Relaxed structures from a DFT study of the reaction CCHCHCHCO* → CCHCHCHC* + O* on Rh(111) precovered with 7.9 O per nm²

They can include metastable forms and reference structures, such as a clean host or a free molecule. Learned potentials proposed many of the starting structures, and made any amorphous part.

A slab (O8Rh64), relaxed in rev-vdW-DF2 with the first 32 atoms held:
72
Lattice="10.7803 0 0 -5.3901 9.336 0 0 0 25" pbc="T T F"
Rh 0 1.556 6
Rh 2.695 1.556 6
Rh 5.39 1.556 6
Rh 8.085 1.556 6
Rh -1.347 3.89 6
Rh 1.347 3.89 6
Rh 4.043 3.89 6
Rh 6.738 3.89 6
Rh -2.695 6.224 6
Rh 0 6.224 6
Rh 2.695 6.224 6
Rh 5.39 6.224 6
Rh -4.043 8.558 6
Rh -1.348 8.558 6
Rh 1.348 8.558 6
Rh 4.043 8.558 6
Rh 1.347 0.778 8.2
Rh 4.043 0.778 8.2
Rh 6.738 0.778 8.2
Rh 9.433 0.778 8.2
Rh 0 3.112 8.2
Rh 2.695 3.112 8.2
Rh 5.39 3.112 8.2
Rh 8.085 3.112 8.2
Rh -1.347 5.446 8.2
Rh 1.347 5.446 8.2
Rh 4.043 5.446 8.2
Rh 6.738 5.446 8.2
Rh -2.695 7.78 8.2
Rh 0 7.78 8.2
Rh 2.695 7.78 8.2
Rh 5.39 7.78 8.2
Rh 0.009 0 10.388
Rh 2.688 0.001 10.366
Rh -1.35 2.346 10.366
Rh 1.334 2.319 10.361
Rh 4.042 2.343 10.356
Rh 6.747 2.339 10.363
Rh -2.683 4.673 10.398
Rh 0.011 4.659 10.366
Rh 2.687 4.659 10.366
Rh 5.385 4.668 10.386
Rh -1.35 6.996 10.358
Rh 1.351 6.99 10.37
Rh 4.052 7.004 10.382
Rh 6.74 6.988 10.386
Rh -0.007 9.328 10.355
Rh 2.704 9.331 10.353
Rh 5.447 1.535 12.509
Rh 1.293 8.508 12.512
Rh -1.316 8.636 12.549
Rh 2.73 1.545 12.56
Rh 8.008 1.559 12.568
Rh 6.751 3.793 12.585
Rh 2.613 6.245 12.583
Rh 0.065 6.254 12.592
Rh 3.954 8.575 12.62
Rh -0.036 1.531 12.682
Rh 4.056 3.841 12.657
Rh -1.349 3.897 12.671
Rh 1.372 3.874 12.671
Rh -4.005 8.668 12.655
Rh 5.366 6.218 12.752
Rh -2.662 6.275 12.801
O 3.88 5.458 13.842
O 5.372 7.885 13.826
O 9.246 0.809 13.861
O 2.742 2.976 13.874
O 0.004 3.097 13.87
O 6.734 5.254 13.861
O -1.18 5.499 13.875
O -2.578 7.982 13.887
